Relaxed structures from a DFT study of an O vacancy near the interface of monoclinic ZrO2(001) on amorphous SiO2

They can include metastable forms and reference structures, such as a clean host or a free molecule. Learned potentials proposed many of the starting structures, and made any amorphous part.

A periodic cell (O177Si39Zr50, charge +1, net moment 1 μB), relaxed in HSE06:
266
Lattice="11.5549 0 0 0.1303 11.6515 0 0 0 26.6745" pbc="T T T"
O 10.595 1.845 0.126
O 0.528 4.124 0.075
O 2.883 8.717 0.108
O 8.007 8.909 0.098
O 3.479 11.427 0.091
O 1.182 6.809 0.222
O 6.213 4.186 0.334
O 2.794 2.307 0.52
O 9.722 5.355 0.55
O 0.586 9.385 0.514
O 7.511 0.285 0.63
Zr 5.758 11.491 0.629
O 5.456 7.092 0.808
Zr 3.533 6.836 0.981
Zr 10.071 9.091 0.977
Zr 0.796 2.264 1.25
Zr 7.813 4.535 1.258
Zr 9.186 0.812 1.418
Zr 4.761 3.223 1.401
Zr 0.121 5.648 1.597
Zr 2.42 10.197 1.563
Zr 6.851 8.075 1.671
O 1.196 0.334 1.801
O 8.374 2.73 1.842
O 3.648 4.937 1.774
O 5.89 9.835 1.887
O 10.716 7.431 2.029
O 5.493 1.493 2.389
O 10.18 10.81 2.416
O 7.78 6.24 2.47
O 0.892 3.836 2.559
O 3.292 8.466 2.595
O 8.679 8.758 2.723
O 10.908 1.775 2.77
O 1.716 6.345 2.814
O 3.868 11.063 2.817
O 6.349 4.065 2.853
O 3.532 2.888 3.233
O 8.178 0.587 3.301
O 10.395 5.186 3.254
O 1.234 9.84 3.283
O 5.93 7.683 3.514
Zr 0.201 0.02 3.679
Zr 7.188 2.333 3.712
Zr 2.639 4.677 3.703
Zr 9.557 7.058 3.723
Zr 4.867 9.455 3.768
Zr 3.984 1.088 4.026
Zr 1.769 8.031 4.137
Zr 8.718 10.417 4.102
Zr 10.924 3.41 4.166
Zr 6.356 5.769 4.174
O 1.93 0.809 4.433
O 4.348 5.469 4.478
O 6.697 10.154 4.487
O 8.918 3.058 4.557
O 11.302 7.653 4.588
O 5.878 1.356 5.068
O 1.279 3.699 5.109
O 8.25 6.015 5.135
O 10.594 10.673 5.066
O 3.638 8.354 5.18
O 11.232 1.502 5.385
O 6.656 3.827 5.415
O 2.074 6.143 5.408
O 9.012 8.481 5.378
O 4.41 10.827 5.388
O 3.594 2.103 5.89
O 10.554 4.456 5.978
O 1.355 9.085 5.95
O 8.327 11.447 5.956
O 5.978 6.682 6.067
Zr 1.594 1.777 6.298
Zr 10.912 8.745 6.346
Zr 6.318 11.088 6.327
Zr 8.529 4.103 6.375
Zr 3.94 6.447 6.376
Zr 9.935 0.483 6.741
Zr 5.334 2.786 6.712
Zr 0.763 5.128 6.763
Zr 7.729 7.44 6.793
Zr 3.11 9.774 6.767
O 4.368 4.587 7.112
O 6.755 9.235 7.122
O 2.141 11.582 7.084
O 9.042 2.317 7.238
O 11.401 6.941 7.237
O 6.233 1.102 7.725
O 1.62 3.427 7.703
O 10.92 10.433 7.668
O 8.603 5.736 7.791
O 3.996 8.073 7.786
O 0.087 1.349 8.018
O 7.048 3.665 8.031
O 2.455 6 8.014
O 9.428 8.304 8.018
O 4.817 10.652 7.983
O 4.228 2.459 8.493
O 8.853 0.16 8.58
O 2.006 9.442 8.574
O 11.215 4.768 8.66
O 6.685 7.131 8.703
Zr 3.304 4.253 8.912
Zr 1.101 11.273 8.928
Zr 7.906 1.946 9.004
Zr 10.317 6.603 9.016
Zr 5.703 8.941 8.964
Zr 4.709 0.669 9.335
Zr 9.452 9.989 9.341
Zr 0.085 2.939 9.401
Zr 7.129 5.266 9.431
Zr 2.48 7.655 9.438
O 2.708 0.314 9.725
O 7.451 9.655 9.746
O 5.082 4.923 9.804
O 0.499 7.195 9.949
O 9.679 2.511 9.997
O 11.34 10.268 10.224
O 1.934 3.316 10.289
O 6.539 0.927 10.393
O 9.023 5.519 10.433
O 4.414 7.897 10.407
O 0.476 1.06 10.637
O 7.371 3.385 10.619
O 2.757 5.747 10.567
O 5.182 10.326 10.592
O 9.765 8.047 10.655
O 4.24 1.843 11.033
O 2.094 8.783 11.249
O 9.046 11.043 11.171
O 6.769 6.181 11.429
O 11.275 3.989 11.451
Zr 4.703 6.01 11.484
Zr 2.361 1.23 11.636
Zr 7.118 10.545 11.649
Zr 9.181 3.669 11.695
Zr 0.114 8.351 11.74
Zr 1.536 4.709 11.847
Zr 10.7 0.014 11.875
Zr 5.974 2.22 12.033
Zr 8.494 7.109 11.986
Zr 3.907 9.463 11.978
O 3.059 11.158 12.278
O 7.593 8.765 12.358
O 4.93 4.056 12.716
O 1.294 6.694 12.729
O 11.107 9.941 12.711
O 7.298 0.601 12.947
O 9.691 1.692 12.885
O 2.432 3.044 12.858
O 3.865 7.483 13.017
O 7.636 3.051 13.134
O 0.726 0.629 13.214
O 9.235 5.14 13.151
O 10.408 7.262 13.165
O 5.532 10.356 13.181
O 4.873 1.314 13.481
Si 8.281 1.665 13.71
Si 3.644 3.784 13.673
Si 2.571 6.815 13.742
O 2.845 5.216 13.907
Si 9.864 6.146 14.243
O 1.565 9.875 14.334
Si 5.235 11.562 14.256
Si 0.856 11.366 14.533
O 8.538 6.925 14.799
O 3.916 3.192 15.107
O 3.968 11.009 15.078
O 10.894 11.125 15.114
O 2.208 7.486 15.154
O 8.202 1.633 15.333
O 6.166 0.131 15.458
O 10.656 5.518 15.521
Si 1.595 8.898 15.64
O 1.575 0.364 15.764
O 9.075 9.277 15.92
O 11.618 8.791 16.132
Si 8.519 7.779 16.181
Si 10.502 9.982 16.2
Si 6.895 1.293 16.291
Si 2.983 11.171 16.325
O 5.998 2.639 16.541
Si 4.588 3.452 16.544
O 4.689 5.062 16.737
O 7.019 7.78 16.683
O 2.499 9.663 16.744
Si 10.604 5.869 17.157
O 9.438 6.988 17.26
O 0.478 6.485 17.549
O 3.517 0.276 17.569
O 3.516 2.911 17.613
O 10.501 10.657 17.641
O 7.254 0.691 17.748
O 4.717 7.64 17.673
Si 6.176 8.317 17.945
Si 4.347 6.075 17.967
O 6.399 9.904 17.977
O 10.33 4.684 18.258
Si 3.129 1.588 18.442
O 2.821 5.989 18.431
O 1.56 1.515 18.789
Si 7.124 11.112 18.791
Si 1.361 6.43 18.908
O 5.282 5.551 19.166
Si 10.203 10.761 19.218
O 6.701 7.753 19.37
O 8.587 10.747 19.415
O 1.379 7.856 19.64
O 10.794 0.454 19.736
O 4.056 1.629 19.743
Si 10.926 4.422 19.792
O 0.692 5.35 19.901
Si 0.477 1.457 20
O 10.904 9.517 19.985
O 6.067 11.421 19.969
O 11.355 2.908 20.079
Si 6.253 6.398 20.126
O 7.527 5.485 20.421
O 1.889 10.237 20.533
Si 0.792 9.035 20.554
Si 4.916 0.733 20.765
O 9.9 4.798 20.985
O 1.298 1.006 21.341
O 5.444 6.753 21.486
O 5.919 1.703 21.566
Si 8.448 4.992 21.644
Si 2.3 11.315 21.69
O 3.91 11.599 21.651
O 5.284 4.175 22.066
O 0.608 8.575 22.1
O 7.817 3.589 22.226
Si 6.315 2.985 22.441
Si 5.082 5.679 22.635
O 8.424 6.173 22.778
O 1.808 10.662 23.11
O 3.599 5.814 23.197
Si 0.8 9.411 23.474
O 6.089 5.881 23.882
O 6.088 2.468 23.967
Si 7.492 6.631 24.043
O 10.927 9.925 24.008
O 7.229 8.204 24.292
O 10.226 0.703 24.412
O 11.33 3.004 24.499
O 1.727 4.694 24.451
O 8.409 10.454 24.527
O 3.551 1.45 24.66
Si 3.241 5.182 24.65
O 1.348 8.463 24.66
O 10.803 5.529 24.838
Si 9.926 10.849 24.855
Si 4.833 2.44 24.965
O 4.181 3.907 25.023
Si 0.336 4.383 25.14
Si 11.192 1.623 25.28
Si 7.388 9.465 25.318
O 8.224 6.063 25.379
O 1.14 1.084 25.733
O 6.061 10.276 25.735
O 3.466 6.232 25.803
Si 9.769 6.25 25.846
Si 2.773 1.105 26.044
O 10.213 7.763 26.081
Si 1.385 8.291 26.261
O 5.255 1.846 26.431
O 10.051 10.839 26.476

A periodic cell (O177Si39Zr50), relaxed in HSE06:
266
Lattice="11.5549 0 0 0.1303 11.6515 0 0 0 26.6745" pbc="T T T"
O 0.553 4.128 0.099
O 2.898 8.725 0.121
O 8.022 8.889 0.105
O 3.504 11.435 0.109
O 10.62 1.843 0.151
O 1.202 6.818 0.244
O 6.247 4.197 0.361
O 2.818 2.314 0.541
O 9.726 5.364 0.541
O 0.6 9.389 0.531
O 7.529 0.278 0.647
Zr 5.775 11.487 0.649
O 5.467 7.1 0.819
Zr 3.547 6.838 1.005
Zr 10.087 9.085 0.998
Zr 0.818 2.261 1.28
Zr 7.844 4.529 1.293
Zr 9.203 0.805 1.443
Zr 4.787 3.228 1.426
Zr 0.137 5.649 1.621
Zr 2.436 10.195 1.586
Zr 6.864 8.07 1.693
O 1.219 0.334 1.824
O 3.672 4.943 1.801
O 8.394 2.718 1.861
O 5.907 9.832 1.903
O 10.734 7.429 2.051
O 5.504 1.487 2.4
O 10.197 10.802 2.436
O 7.793 6.237 2.492
O 0.907 3.831 2.585
O 3.302 8.457 2.611
O 8.694 8.749 2.742
O 10.926 1.768 2.791
O 3.883 11.057 2.836
O 6.365 4.054 2.877
O 1.723 6.331 2.853
O 8.194 0.58 3.318
O 3.548 2.886 3.255
O 10.399 5.176 3.255
O 1.249 9.833 3.302
O 5.936 7.673 3.529
Zr 0.217 0.017 3.71
Zr 7.204 2.326 3.741
Zr 2.653 4.669 3.747
Zr 9.572 7.052 3.751
Zr 4.879 9.45 3.793
Zr 3.995 1.083 4.053
Zr 8.733 10.411 4.129
Zr 10.943 3.406 4.196
Zr 6.365 5.763 4.204
Zr 1.784 8.025 4.171
O 1.945 0.803 4.458
O 4.36 5.45 4.519
O 6.71 10.143 4.498
O 8.932 3.062 4.567
O 11.319 7.623 4.622
O 5.887 1.355 5.079
O 1.296 3.696 5.138
O 10.609 10.674 5.088
O 8.263 6.012 5.151
O 3.654 8.352 5.201
O 11.248 1.501 5.402
O 6.668 3.825 5.436
O 9.036 8.474 5.405
O 4.424 10.825 5.401
O 2.097 6.144 5.473
O 3.605 2.097 5.919
O 10.57 4.462 5.991
O 1.364 9.085 5.961
O 8.334 11.438 5.962
O 5.992 6.67 6.09
Zr 1.601 1.769 6.337
Zr 6.326 11.084 6.345
Zr 8.543 4.095 6.399
Zr 3.959 6.424 6.438
Zr 10.932 8.717 6.393
Zr 5.334 2.799 6.746
Zr 9.95 0.457 6.769
Zr 0.765 5.127 6.827
Zr 7.748 7.433 6.82
Zr 3.123 9.759 6.793
O 6.759 9.225 7.125
O 2.162 11.567 7.105
O 9.045 2.295 7.226
O 4.374 4.586 7.173
O 11.436 6.953 7.308
O 6.222 1.097 7.727
O 1.627 3.415 7.741
O 10.933 10.401 7.697
O 8.622 5.731 7.804
O 4.007 8.057 7.814
O 0.098 1.312 8.021
O 7.073 3.665 8.039
O 4.824 10.641 7.992
O 2.472 5.971 8.13
O 9.431 8.28 8.059
O 4.251 2.474 8.535
O 8.852 0.126 8.571
O 2.004 9.404 8.576
O 11.206 4.766 8.658
O 6.713 7.134 8.717
Zr 7.919 1.919 9.004
Zr 3.315 4.248 9.04
Zr 5.727 8.933 8.977
Zr 1.107 11.254 8.955
Zr 10.312 6.604 9.118
Zr 4.703 0.664 9.347
Zr 0.096 2.941 9.411
Zr 7.184 5.267 9.444
Zr 9.46 9.953 9.39
Zr 2.492 7.651 9.504
O 2.709 0.314 9.738
O 7.448 9.684 9.737
O 5.126 5.002 9.837
O 9.663 2.455 9.964
O 0.551 7.107 10.032
O 1.924 3.292 10.328
O 11.352 10.265 10.257
O 6.528 0.923 10.394
O 9.024 5.472 10.436
O 4.455 7.857 10.429
O 0.473 1.047 10.646
O 7.337 3.374 10.61
O 5.173 10.329 10.585
O 9.806 8.046 10.717
O 2.867 5.666 10.782
O 4.232 1.864 11.041
O 2.137 8.877 11.201
O 9.049 11.075 11.171
O 11.24 3.937 11.309
Zr 4.834 6.069 11.542
O 6.787 6.208 11.489
Zr 2.338 1.287 11.638
Zr 9.165 3.648 11.669
Zr 7.128 10.558 11.662
Zr 0.107 8.372 11.764
Zr 10.694 0.023 11.901
Zr 5.986 2.223 12.01
Zr 1.362 4.754 12.002
Zr 3.908 9.539 11.981
O 7.633 8.829 12.335
O 3.07 11.236 12.309
Zr 8.531 7.096 12.405
O 4.893 4.117 12.633
O 1.45 6.926 12.704
O 11.083 9.96 12.757
O 9.669 1.7 12.894
O 2.396 3.121 12.889
O 7.284 0.631 12.954
O 4.012 7.584 13.036
O 7.592 3.073 13.136
O 9.413 4.985 13.127
O 10.559 7.128 13.116
O 0.709 0.663 13.236
O 5.529 10.43 13.179
O 4.868 1.396 13.504
Si 3.652 3.838 13.648
Si 8.261 1.703 13.719
Si 10.866 5.536 13.747
Si 2.687 6.943 13.726
O 2.96 5.333 13.767
O 1.6 9.922 14.34
Si 5.233 11.63 14.256
O 8.131 7.037 14.354
Si 0.852 11.395 14.554
O 3.938 3.3 15.093
O 3.969 11.073 15.081
O 2.342 7.552 15.172
O 10.908 11.12 15.158
O 8.198 1.673 15.344
O 10.823 5.334 15.403
O 6.16 0.183 15.465
Si 1.646 8.937 15.642
O 9.126 9.136 15.61
O 1.574 0.416 15.774
Si 8.404 7.677 15.788
O 0.119 8.776 16.105
Si 10.465 9.868 16.104
Si 6.893 1.339 16.3
Si 2.988 11.231 16.328
O 6 2.691 16.546
Si 4.607 3.527 16.538
O 7.004 7.855 16.553
O 4.715 5.132 16.736
O 9.282 6.785 16.834
O 2.513 9.727 16.761
Si 10.537 5.782 16.942
O 0.291 6.545 17.513
O 3.528 0.348 17.564
O 3.518 2.986 17.591
O 4.719 7.697 17.629
O 10.27 10.425 17.588
O 7.236 0.727 17.758
Si 4.275 6.159 17.925
Si 6.214 8.325 17.855
O 6.416 9.915 17.97
O 10.263 4.636 18.114
O 2.711 6.096 18.245
Si 3.123 1.666 18.417
O 1.549 1.596 18.732
Si 1.243 6.431 18.805
Si 7.092 11.139 18.788
O 5.094 5.63 19.208
Si 10.13 10.701 19.159
O 6.717 7.707 19.277
O 10.806 0.4 19.512
O 8.534 10.797 19.468
Si 10.849 4.386 19.642
O 1.267 7.801 19.645
O 4.021 1.711 19.739
O 0.656 5.261 19.754
Si 0.418 1.447 19.886
O 5.997 11.458 19.933
O 11.224 2.861 19.985
O 10.833 9.51 20.008
Si 6.19 6.413 20.084
O 7.419 5.427 20.353
O 1.839 10.187 20.505
Si 0.722 9.001 20.551
Si 4.857 0.769 20.739
O 9.836 4.812 20.841
O 1.201 0.971 21.246
Si 8.403 4.984 21.547
O 5.465 6.795 21.489
O 5.859 1.71 21.578
Si 2.228 11.306 21.628
O 3.832 11.622 21.591
O 5.278 4.2 22.073
O 0.567 8.562 22.111
O 7.805 3.581 22.174
Si 6.3 2.996 22.428
Si 5.098 5.712 22.633
O 8.402 6.178 22.676
O 1.761 10.676 23.069
O 3.621 5.843 23.217
Si 0.782 9.413 23.473
O 6.114 5.908 23.874
O 6.107 2.483 23.963
Si 7.53 6.645 23.984
O 10.914 9.919 24.026
O 7.275 8.217 24.269
O 10.249 0.706 24.438
O 11.352 3.007 24.527
O 1.77 4.672 24.47
O 8.412 10.477 24.556
O 3.576 1.467 24.679
Si 3.275 5.191 24.666
O 1.359 8.488 24.67
O 10.866 5.545 24.85
Si 9.933 10.857 24.88
Si 4.865 2.452 24.979
O 4.225 3.924 25.038
Si 0.375 4.383 25.163
Si 11.217 1.625 25.306
O 8.29 6.067 25.294
Si 7.404 9.459 25.328
O 1.166 1.085 25.75
O 3.48 6.239 25.822
Si 9.803 6.257 25.836
O 6.073 10.26 25.754
Si 2.8 1.115 26.064
O 10.243 7.769 26.093
Si 1.4 8.3 26.273
O 5.288 1.857 26.444
O 10.064 10.839 26.5

A periodic cell (O177Si39Zr50), relaxed in HSE06:
266
Lattice="11.5549 0 0 0.1303 11.6515 0 0 0 26.6745" pbc="T T T"
O 0.56 4.123 0.105
O 2.899 8.716 0.132
O 8.024 8.885 0.116
O 3.503 11.428 0.112
O 10.622 1.841 0.16
O 1.197 6.814 0.251
O 6.248 4.189 0.367
O 2.82 2.307 0.547
O 0.602 9.387 0.539
O 9.736 5.358 0.555
O 7.528 0.271 0.658
Zr 5.774 11.483 0.662
O 5.465 7.089 0.832
Zr 3.543 6.829 1.025
Zr 10.089 9.081 1.008
Zr 0.82 2.256 1.287
Zr 7.846 4.521 1.298
Zr 9.205 0.799 1.449
Zr 4.789 3.219 1.432
Zr 0.141 5.641 1.629
Zr 2.44 10.19 1.591
Zr 6.866 8.059 1.698
O 1.221 0.329 1.828
O 3.676 4.931 1.813
O 8.394 2.711 1.863
O 5.911 9.821 1.91
O 10.736 7.422 2.057
O 5.506 1.479 2.401
O 10.201 10.794 2.442
O 7.798 6.227 2.501
O 0.911 3.824 2.596
O 3.307 8.452 2.617
O 8.696 8.74 2.748
O 10.927 1.763 2.796
O 1.736 6.325 2.85
O 3.89 11.052 2.837
O 6.368 4.047 2.883
O 8.2 0.573 3.327
O 3.554 2.877 3.268
O 10.408 5.171 3.269
O 1.255 9.828 3.306
O 5.937 7.66 3.536
Zr 0.223 0.011 3.712
Zr 7.206 2.319 3.748
Zr 2.653 4.657 3.754
Zr 9.573 7.042 3.755
Zr 4.881 9.439 3.794
Zr 4 1.073 4.062
Zr 8.737 10.4 4.131
Zr 10.942 3.396 4.207
Zr 6.366 5.752 4.213
Zr 1.786 8.016 4.172
O 1.951 0.798 4.463
O 4.364 5.433 4.53
O 6.715 10.126 4.502
O 8.931 3.069 4.564
O 11.322 7.616 4.619
O 5.889 1.346 5.076
O 10.615 10.661 5.088
O 1.299 3.682 5.155
O 8.267 5.997 5.163
O 3.657 8.337 5.203
O 11.25 1.486 5.399
O 6.668 3.813 5.446
O 9.037 8.457 5.411
O 4.429 10.812 5.401
O 2.095 6.127 5.469
O 3.611 2.083 5.945
O 10.571 4.44 6.012
O 1.365 9.063 5.96
O 8.341 11.411 5.968
O 5.995 6.658 6.098
Zr 1.601 1.759 6.345
Zr 6.334 11.058 6.348
Zr 8.54 4.098 6.41
Zr 3.957 6.412 6.437
Zr 10.935 8.696 6.394
Zr 9.966 0.434 6.758
Zr 5.344 2.785 6.759
Zr 0.768 5.116 6.84
Zr 7.751 7.418 6.831
Zr 3.124 9.745 6.79
O 6.763 9.202 7.143
O 2.156 11.549 7.092
O 9.039 2.271 7.192
O 4.395 4.582 7.199
O 11.412 6.926 7.297
O 6.227 1.078 7.703
O 10.944 10.381 7.689
O 1.637 3.404 7.768
O 8.619 5.722 7.828
O 4.011 8.042 7.812
O 0.106 1.307 8.016
O 4.826 10.612 7.988
O 7.077 3.663 8.054
O 2.472 5.966 8.107
O 9.428 8.27 8.066
O 8.876 0.106 8.569
O 4.285 2.466 8.584
O 2.009 9.393 8.56
O 11.223 4.76 8.694
O 6.7 7.106 8.737
Zr 1.092 11.225 8.938
Zr 7.965 1.905 8.964
Zr 3.327 4.25 9.041
Zr 5.705 8.893 8.996
Zr 10.3 6.592 9.127
Zr 4.717 0.623 9.329
Zr 0.14 2.936 9.438
Zr 9.444 9.927 9.397
Zr 7.136 5.27 9.494
Zr 2.497 7.635 9.5
O 2.709 0.282 9.715
O 7.44 9.643 9.759
O 9.699 2.474 9.937
O 5.108 4.949 9.923
O 0.528 7.16 9.987
O 11.324 10.248 10.25
O 6.6 0.877 10.307
O 2 3.236 10.37
O 4.426 7.817 10.438
O 8.995 5.466 10.483
O 0.46 1.011 10.626
O 7.376 3.333 10.593
O 5.175 10.312 10.573
O 2.825 5.657 10.727
O 9.769 8.022 10.732
O 4.316 1.672 11.112
O 2.115 8.906 11.171
O 9.021 11.056 11.193
O 11.326 3.884 11.366
Zr 2.313 1.237 11.595
O 6.716 6.171 11.572
Zr 9.257 3.657 11.673
Zr 4.728 5.971 11.697
Zr 7.112 10.54 11.663
Zr 6.139 2.24 11.84
Zr 0.092 8.341 11.757
Zr 3.864 9.544 11.947
Zr 10.814 11.641 11.899
Zr 1.524 4.689 12.104
Zr 8.487 7.072 12.426
O 7.588 8.82 12.381
O 3.022 11.235 12.355
O 4.986 3.9 12.567
O 1.454 6.95 12.677
O 11.07 9.931 12.753
O 7.209 0.706 12.939
O 9.657 1.658 12.89
O 2.494 2.958 12.942
O 4.019 7.752 13.049
O 7.635 3.107 13.107
O 10.549 7.106 13.123
O 5.478 10.619 13.141
O 0.662 0.632 13.245
O 9.493 4.937 13.158
O 3.222 5.431 13.394
O 4.746 1.623 13.638
Si 3.975 3.139 13.609
Si 8.255 1.731 13.71
Si 2.729 6.955 13.668
Si 10.93 5.538 13.762
Si 5.029 0.082 14.271
O 1.587 9.893 14.333
O 8.095 6.986 14.372
Si 0.802 11.346 14.551
O 3.905 3.532 15.13
O 2.343 7.496 15.143
O 10.86 11.054 15.147
O 3.9 11.185 15.077
O 8.185 1.699 15.333
O 6.107 0.286 15.443
O 10.863 5.33 15.42
Si 1.657 8.887 15.619
O 9.123 9.06 15.635
O 1.481 0.371 15.805
Si 8.376 7.616 15.812
O 0.134 8.735 16.104
Si 10.46 9.804 16.112
Si 6.881 1.403 16.299
Si 2.924 11.229 16.343
O 5.997 2.758 16.529
Si 4.607 3.61 16.569
O 6.986 7.829 16.589
O 2.537 9.69 16.727
O 9.238 6.7 16.846
O 4.769 5.186 16.858
Si 10.531 5.746 16.956
O 3.46 0.347 17.581
O 3.522 2.997 17.586
O 0.244 6.552 17.557
O 10.274 10.368 17.596
O 7.214 0.765 17.744
O 4.702 7.754 17.686
Si 6.211 8.351 17.882
O 6.436 9.942 17.948
Si 4.256 6.22 18
O 10.273 4.589 18.121
O 2.681 6.128 18.25
Si 3.103 1.69 18.419
O 1.531 1.66 18.743
Si 1.215 6.431 18.83
Si 7.091 11.17 18.776
Si 10.131 10.701 19.155
O 5.023 5.729 19.328
O 6.709 7.761 19.319
O 10.821 0.398 19.477
O 8.536 10.837 19.452
O 4.01 1.72 19.735
Si 10.84 4.374 19.66
O 1.234 7.795 19.677
O 0.653 5.241 19.77
Si 0.409 1.454 19.894
O 5.994 11.479 19.921
O 11.191 2.852 20.039
O 10.813 9.525 20.041
Si 6.183 6.478 20.147
O 7.403 5.466 20.368
O 1.831 10.178 20.515
Si 0.702 9.004 20.575
Si 4.848 0.78 20.734
O 9.819 4.831 20.84
O 1.194 0.962 21.245
O 5.84 1.73 21.572
Si 8.389 4.997 21.552
O 5.514 6.852 21.581
Si 2.226 11.301 21.631
O 3.829 11.623 21.583
O 5.279 4.229 22.085
O 0.554 8.565 22.133
O 7.795 3.586 22.163
Si 6.288 3.01 22.428
Si 5.109 5.731 22.676
O 8.394 6.172 22.701
O 1.765 10.676 23.076
O 3.626 5.859 23.243
Si 0.784 9.417 23.49
O 6.117 5.886 23.93
O 6.1 2.486 23.959
Si 7.528 6.636 24.014
O 10.92 9.925 24.048
O 7.271 8.21 24.287
O 10.241 0.708 24.45
O 11.353 3.004 24.533
O 1.768 4.67 24.471
O 8.412 10.47 24.566
O 3.574 1.461 24.683
Si 3.272 5.187 24.68
O 1.365 8.488 24.681
O 10.867 5.541 24.86
Si 9.929 10.858 24.894
Si 4.863 2.447 24.983
O 4.219 3.917 25.046
Si 0.377 4.379 25.169
Si 11.216 1.623 25.314
O 8.293 6.063 25.322
Si 7.403 9.454 25.34
O 1.165 1.08 25.755
O 3.473 6.226 25.845
O 6.073 10.256 25.765
Si 9.81 6.254 25.851
Si 2.799 1.109 26.068
O 10.247 7.767 26.101
Si 1.401 8.295 26.283
O 5.289 1.85 26.445
O 10.061 10.841 26.513
